Relaxed structures: P-3m1 HfS2(0001) on P-6m2 InSe(0001)

4 cells of HfS2(0001) on 3 of InSe(0001), with [2-1-10] along [1-100]; the film is strained by −4.0% and −4.0% in the plane and +3.8% along its normal. The learned potential PET-MAD placed the film on the substrate, for up to three pairs of terminations. DFT then relaxed up to 6 Å on each side of the interface, with the rest of the substrate held and the rest of the film rigid, and the same atoms of each slab alone.

The strained slab of P-3m1 HfS2(0001) alone (16 Hf and 32 S atoms), relaxed in r2SCAN+rVV10:
48
Lattice="0 6.9732 0 -6.039 -3.4866 0 0 0 34.56" pbc="T T F"
S -5.028 0.562 6.666
S -2.009 2.305 6.665
S -5.029 4.048 6.665
S -2.009 5.792 6.665
Hf -6.028 -1.184 8.169
Hf -3.01 0.559 8.17
Hf -6.031 2.301 8.171
Hf -3.011 4.045 8.168
S -4.022 -1.181 9.669
S -1.003 0.563 9.669
S -4.022 2.307 9.669
S -1.002 4.049 9.669
S -5.028 0.562 12.714
S -2.009 2.305 12.714
S -5.028 4.049 12.714
S -2.009 5.792 12.714
Hf -6.035 -1.18 14.217
Hf -3.015 0.563 14.217
Hf -6.035 2.306 14.217
Hf -3.015 4.049 14.217
S -4.024 -1.18 15.721
S -1.005 0.563 15.721
S -4.024 2.307 15.721
S -1.005 4.05 15.721
S -5.028 0.562 18.823
S -2.009 2.305 18.823
S -5.028 4.049 18.823
S -2.009 5.792 18.823
Hf -6.035 -1.18 20.327
Hf -3.015 0.563 20.327
Hf -6.035 2.306 20.327
Hf -3.015 4.049 20.327
S -4.024 -1.18 21.83
S -1.005 0.563 21.83
S -4.024 2.307 21.83
S -1.005 4.05 21.83
S -5.029 0.57 24.891
S -2.01 2.314 24.891
S -5.029 4.057 24.891
S -2.01 5.8 24.891
Hf -6.037 -1.178 26.391
Hf -3.018 0.565 26.391
Hf -6.037 2.308 26.391
Hf -3.018 4.052 26.391
S -4.026 -1.174 27.895
S -1.006 0.569 27.895
S -4.026 2.312 27.895
S -1.006 4.056 27.895
